Relaxed structures: Fm-3m PbTe(100) on Pm-3m BaSnO3(100)

4 cells of PbTe(100) on 5 of BaSnO3(100), with [01-1] along [012]; the film is strained by +0.2% and +0.2% in the plane and +0.2% along its normal. The learned potential PET-MAD placed the film on the substrate, for up to three pairs of terminations. DFT then relaxed up to 6 Å on each side of the interface, with the rest of the substrate held and the rest of the film rigid, and the same atoms of each slab alone.

The interface (25 Ba, 75 O, 28 Pb, 25 Sn and 28 Te atoms), relaxed in r2SCAN+rVV10:
181
Lattice="4.1233 8.2465 0 -8.2465 4.1233 0 0 0 56" pbc="T T F"
O -2.065 2.06 7.493
O -6.188 6.183 7.493
O -2.065 6.183 7.493
O 2.059 6.183 7.493
O -2.065 10.307 7.493
Ba -8.245 4.122 7.617
Ba -4.122 4.122 7.617
Ba 0.001 4.122 7.617
Ba -4.122 8.245 7.617
Ba 0.001 8.245 7.617
Sn -2.063 2.059 9.532
Sn -6.186 6.183 9.532
Sn -2.063 6.183 9.532
Sn 2.061 6.183 9.532
Sn -2.063 10.306 9.532
O 0 2.06 9.554
O -6.184 4.122 9.554
O -2.061 4.122 9.554
O -4.123 6.183 9.554
O 0 6.183 9.554
O -6.184 8.245 9.554
O -2.061 8.245 9.554
O 2.062 8.245 9.554
O -4.123 10.307 9.554
O 0 10.307 9.554
O -2.063 2.062 11.603
Ba -4.126 4.12 11.632
Ba -0.003 4.12 11.632
O -6.186 6.185 11.603
O -2.063 6.185 11.603
O 2.061 6.185 11.603
Ba -4.126 8.244 11.632
Ba -0.002 8.244 11.632
Ba 4.121 8.244 11.632
O -2.063 10.309 11.603
O -4.123 2.062 13.666
Sn -2.062 2.062 13.666
O 0 2.062 13.666
O -6.185 4.123 13.666
O -2.062 4.123 13.666
O 2.062 4.123 13.666
Sn -6.185 6.185 13.666
O -4.123 6.185 13.666
Sn -2.062 6.185 13.666
O 0 6.185 13.666
Sn 2.062 6.185 13.666
O -2.062 8.247 13.666
O 2.062 8.246 13.666
O -4.123 10.308 13.666
Sn -2.062 10.308 13.666
Ba 0 0 15.728
O -2.062 2.062 15.728
Ba -4.123 4.123 15.728
Ba 0 4.123 15.728
O -6.185 6.185 15.728
O -2.062 6.185 15.728
O 2.062 6.185 15.728
Ba -4.123 8.246 15.728
Ba 0 8.246 15.728
O -2.062 10.308 15.728
O -4.123 2.062 17.79
Sn -2.062 2.062 17.79
O 0 2.062 17.79
O -6.185 4.123 17.79
O -2.062 4.123 17.79
O 2.062 4.123 17.79
Sn -6.185 6.185 17.79
O -4.123 6.185 17.79
Sn -2.062 6.185 17.79
O 0 6.185 17.79
Sn 2.062 6.185 17.79
O -2.062 8.247 17.79
O 2.062 8.246 17.79
O -4.123 10.308 17.79
Sn -2.062 10.308 17.79
Ba 0 0 19.851
O -2.062 2.062 19.851
Ba -4.123 4.123 19.851
Ba 0 4.123 19.851
O -6.185 6.185 19.851
O -2.062 6.185 19.851
O 2.062 6.185 19.851
Ba -4.123 8.246 19.851
Ba 0 8.246 19.851
O -2.062 10.308 19.851
Sn -2.061 2.064 21.916
O -0.009 2.057 21.904
O -6.18 4.114 21.903
O -2.061 4.124 21.903
O 2.057 4.133 21.904
Sn -6.184 6.185 21.888
O -4.113 6.19 21.904
Sn -2.061 6.183 21.916
O 0.002 6.189 21.922
Sn 2.064 6.185 21.916
O -2.058 8.245 21.922
O 2.059 8.248 21.922
O -4.123 10.308 21.903
Sn -2.063 10.308 21.915
O -0.001 10.305 21.922
O -6.184 6.184 23.888
O -2.082 2.105 24.003
Ba -4.116 4.115 23.977
Ba -0.005 4.133 23.977
O -2.04 6.142 24.003
O 2.106 6.207 24.003
Ba 0.001 8.247 23.97
Ba 4.115 8.241 23.977
Ba -4.113 8.253 23.976
O -2.104 10.288 24.002
O 0.031 2.059 25.796
O -6.18 4.154 25.797
O -4.152 6.189 25.797
O -6.187 8.217 25.795
Sn -6.184 6.186 25.904
Sn -1.969 2.037 26.058
Sn 2.038 6.094 26.06
Sn -2.152 6.211 26.059
O -0.079 6.325 26.064
O 1.924 8.167 26.063
O -1.921 8.329 26.063
O 0.082 10.17 26.062
Sn -2.035 10.4 26.058
O -2.059 4.124 26.331
O -4.121 10.309 26.331
Pb 0.002 8.247 27.73
Te -1.068 1.121 28.911
Te -5.237 3.052 28.912
Pb -2.054 4.124 28.921
Te 1.129 5.2 28.908
Te -3.043 7.125 28.909
Pb -4.12 10.314 28.921
Pb -6.175 6.183 29.013
Te -6.176 6.187 31.99
Pb -1.112 1.044 32.099
Pb -5.156 3.006 32.099
Pb 1.05 5.249 32.099
Pb -2.992 7.208 32.1
Te 0.009 8.249 32.123
Te -2.052 4.126 32.164
Te -4.114 10.31 32.164
Te -1.019 1.035 35.349
Te -5.142 3.096 35.349
Pb -2.049 4.127 35.349
Te 1.043 5.158 35.349
Pb -6.173 6.189 35.349
Te -3.08 7.22 35.349
Pb 0.012 8.251 35.349
Pb -4.111 10.312 35.349
Pb -1.019 1.035 38.61
Pb -5.142 3.096 38.61
Te -2.049 4.127 38.61
Pb 1.043 5.158 38.61
Te -6.173 6.189 38.61
Pb -3.08 7.22 38.61
Te 0.012 8.251 38.61
Te -4.111 10.312 38.61
Te -1.019 1.035 41.87
Te -5.142 3.096 41.87
Pb -2.049 4.127 41.87
Te 1.043 5.158 41.87
Pb -6.173 6.189 41.87
Te -3.08 7.22 41.87
Pb 0.012 8.251 41.87
Pb -4.111 10.312 41.87
Te -2.051 4.115 45.163
Te -6.174 6.177 45.163
Te 0.011 8.239 45.163
Te -4.112 10.3 45.163
Pb -1.016 1.029 45.26
Pb -5.139 3.091 45.26
Pb 1.046 5.152 45.26
Pb -3.078 7.214 45.26
Pb -2.058 4.142 48.233
Pb -6.181 6.204 48.233
Pb 0.003 8.265 48.233
Pb -4.12 10.327 48.233
Te -1.026 1.028 48.38
Te -5.149 3.09 48.38
Te 1.036 5.151 48.38
Te -3.087 7.213 48.38

The strained slab of Fm-3m PbTe(100) alone (28 Pb and 28 Te atoms), relaxed in r2SCAN+rVV10:
56
Lattice="4.1233 8.2465 0 -8.2465 4.1233 0 0 0 33.6" pbc="T T F"
Te -1.019 1.031 7.044
Te -5.143 3.092 7.044
Te 1.042 5.154 7.044
Te -3.081 7.216 7.044
Pb -2.054 4.146 7.216
Pb -6.175 6.206 7.215
Pb 0.01 8.267 7.215
Pb -4.115 10.331 7.215
Pb -1.018 1.034 10.16
Pb -5.141 3.095 10.16
Pb 1.044 5.156 10.16
Pb -3.079 7.219 10.16
Te -2.049 4.122 10.265
Te -6.172 6.184 10.265
Te 0.012 8.245 10.265
Te -4.111 10.307 10.265
Te -1.017 1.038 13.538
Te -5.14 3.099 13.538
Pb -2.048 4.13 13.538
Te 1.045 5.161 13.538
Pb -6.171 6.192 13.538
Te -3.079 7.223 13.538
Pb 0.014 8.253 13.538
Pb -4.109 10.315 13.538
Pb -1.017 1.038 16.798
Pb -5.14 3.099 16.798
Te -2.048 4.13 16.798
Pb 1.045 5.161 16.798
Te -6.171 6.192 16.798
Pb -3.079 7.223 16.798
Te 0.014 8.253 16.798
Te -4.109 10.315 16.798
Te -1.017 1.038 20.059
Te -5.14 3.099 20.059
Pb -2.048 4.13 20.059
Te 1.045 5.161 20.059
Pb -6.171 6.192 20.059
Te -3.079 7.223 20.059
Pb 0.014 8.253 20.059
Pb -4.109 10.315 20.059
Pb -1.014 1.032 23.448
Pb -5.138 3.093 23.448
Te -2.049 4.118 23.351
Pb 1.047 5.155 23.448
Te -6.172 6.179 23.351
Pb -3.076 7.217 23.448
Te 0.013 8.241 23.351
Te -4.111 10.303 23.351
Pb -2.057 4.145 26.421
Pb -6.18 6.206 26.421
Pb 0.005 8.268 26.421
Pb -4.118 10.329 26.421
Te -1.024 1.031 26.569
Te -5.148 3.092 26.569
Te 1.038 5.154 26.569
Te -3.086 7.216 26.569

The interface (25 Ba, 75 O, 28 Pb, 25 Sn and 28 Te atoms), relaxed in r2SCAN+rVV10:
181
Lattice="4.1233 8.2465 0 -8.2465 4.1233 0 0 0 56" pbc="T T F"
Sn -2.063 2.06 7.405
O -0.001 2.059 7.386
O -6.182 4.122 7.386
O -2.059 4.122 7.386
Sn -6.187 6.184 7.405
O -4.124 6.182 7.386
Sn -2.063 6.184 7.405
O -0.001 6.182 7.386
Sn 2.06 6.184 7.405
O -6.182 8.245 7.386
O -2.059 8.245 7.386
O 2.064 8.245 7.386
O -4.124 10.306 7.386
Sn -2.063 10.307 7.405
O -0.001 10.306 7.386
O -2.062 2.061 9.431
Ba -4.125 4.12 9.378
Ba -0.002 4.12 9.378
O -6.185 6.184 9.431
O -2.062 6.184 9.431
O 2.062 6.184 9.431
Ba -4.125 8.243 9.378
Ba -0.002 8.243 9.378
Ba 4.122 8.243 9.378
O -2.062 10.307 9.431
O -4.123 2.061 11.487
Sn -2.061 2.06 11.493
O 0.001 2.061 11.487
O -6.183 4.122 11.488
O -2.059 4.122 11.488
Sn -6.184 6.183 11.493
O -4.123 6.184 11.487
Sn -2.061 6.183 11.493
O 0.001 6.184 11.487
Sn 2.062 6.183 11.493
O -6.183 8.245 11.488
O -2.059 8.245 11.488
O 2.064 8.245 11.488
O -4.122 10.308 11.487
Sn -2.061 10.306 11.493
Ba 0 0 13.548
O -2.062 2.062 13.548
Ba -4.123 4.123 13.548
Ba 0 4.123 13.548
O -6.185 6.185 13.548
O -2.062 6.185 13.548
O 2.062 6.185 13.548
Ba -4.123 8.246 13.548
Ba 0 8.246 13.548
O -2.062 10.308 13.548
O -4.123 2.062 15.609
Sn -2.062 2.062 15.609
O 0 2.062 15.609
O -6.185 4.123 15.609
O -2.062 4.123 15.609
O 2.062 4.123 15.609
Sn -6.185 6.185 15.609
O -4.123 6.185 15.609
Sn -2.062 6.185 15.609
O 0 6.185 15.609
Sn 2.062 6.185 15.609
O -2.062 8.247 15.609
O 2.062 8.246 15.609
O -4.123 10.308 15.609
Sn -2.062 10.308 15.609
Ba 0 0 17.671
O -2.062 2.062 17.671
Ba -4.123 4.123 17.671
Ba 0 4.123 17.671
O -6.185 6.185 17.671
O -2.062 6.185 17.671
O 2.062 6.185 17.671
Ba -4.123 8.246 17.671
Ba 0 8.246 17.671
O -2.062 10.308 17.671
O -4.123 2.062 19.733
Sn -2.062 2.062 19.733
O 0 2.062 19.733
O -6.185 4.123 19.733
O -2.062 4.123 19.733
O 2.062 4.123 19.733
Sn -6.185 6.185 19.733
O -4.123 6.185 19.733
Sn -2.062 6.185 19.733
O 0 6.185 19.733
Sn 2.062 6.185 19.733
O -2.062 8.247 19.733
O 2.062 8.246 19.733
O -4.123 10.308 19.733
Sn -2.062 10.308 19.733
Ba -0.008 0.01 21.775
O -2.058 2.086 21.805
Ba -4.114 4.124 21.773
Ba -0.01 4.124 21.772
O -6.185 6.186 21.784
O -2.065 6.162 21.805
O 2.036 6.219 21.783
Ba -4.116 8.237 21.775
Ba 0 8.247 21.774
O -2.038 10.276 21.782
O -4.11 2.058 23.844
O -6.186 4.136 23.756
Sn -6.187 6.186 23.843
O -0.012 6.192 23.848
Sn 2.064 6.179 23.836
O -6.184 8.236 23.756
O -4.124 10.31 23.768
Sn -2.064 10.316 23.834
Sn -2.074 2.074 23.902
O -0.035 2.059 23.881
O -4.091 6.19 23.886
Sn -2.05 6.178 23.903
O -2.057 8.231 23.881
O 2.055 8.264 23.886
O -2.063 4.126 23.957
Ba 0.136 4.086 25.798
Ba -4.268 4.169 25.802
O 2.1 6.102 25.836
O -6.189 6.185 25.85
Ba -4.116 8.3 25.811
Ba 0.001 8.252 25.786
O -2.093 10.391 25.832
Ba -4.137 12.31 25.811
O -2.138 2.029 26.046
O -1.983 6.23 26.051
Pb -2.641 2.079 28.432
Pb -1.511 6.256 28.448
Te 2.054 7.346 29.034
Te -2.101 9.293 29.033
Te 0.037 3.148 29.176
Te -4.221 5.264 29.162
Pb -7.297 4.165 29.371
Pb -5.107 8.357 29.368
Pb 1.952 7.37 32.235
Pb -2.008 9.281 32.221
Te -3.124 2.155 32.258
Pb -0.111 3.201 32.343
Te -7.241 4.189 32.333
Pb -4.069 5.206 32.336
Te -1.055 6.251 32.256
Te -5.184 8.343 32.333
Pb -3.122 2.148 35.554
Te -0.03 3.179 35.554
Pb -7.245 4.21 35.554
Te -4.153 5.24 35.554
Pb -1.06 6.271 35.554
Te 2.032 7.302 35.554
Pb -5.184 8.333 35.554
Te -2.091 9.364 35.554
Te -3.122 2.148 38.815
Pb -0.03 3.179 38.815
Te -7.245 4.21 38.815
Pb -4.153 5.24 38.815
Te -1.06 6.271 38.815
Pb 2.032 7.302 38.815
Te -5.184 8.333 38.815
Pb -2.091 9.364 38.815
Pb -3.122 2.148 42.075
Te -0.03 3.179 42.075
Pb -7.245 4.21 42.075
Te -4.153 5.24 42.075
Pb -1.06 6.271 42.075
Te 2.032 7.302 42.075
Pb -5.184 8.333 42.075
Te -2.091 9.364 42.075
Te -3.123 2.136 45.367
Te -7.247 4.197 45.367
Te -1.062 6.259 45.367
Te -5.185 8.321 45.367
Pb -0.027 3.173 45.465
Pb -4.15 5.234 45.465
Pb 2.035 7.296 45.465
Pb -2.089 9.358 45.465
Pb -3.131 2.163 48.437
Pb -7.254 4.224 48.437
Pb -1.069 6.286 48.437
Pb -5.192 8.347 48.437
Te -0.037 3.172 48.585
Te -4.16 5.234 48.585
Te 2.025 7.295 48.585
Te -2.098 9.357 48.585
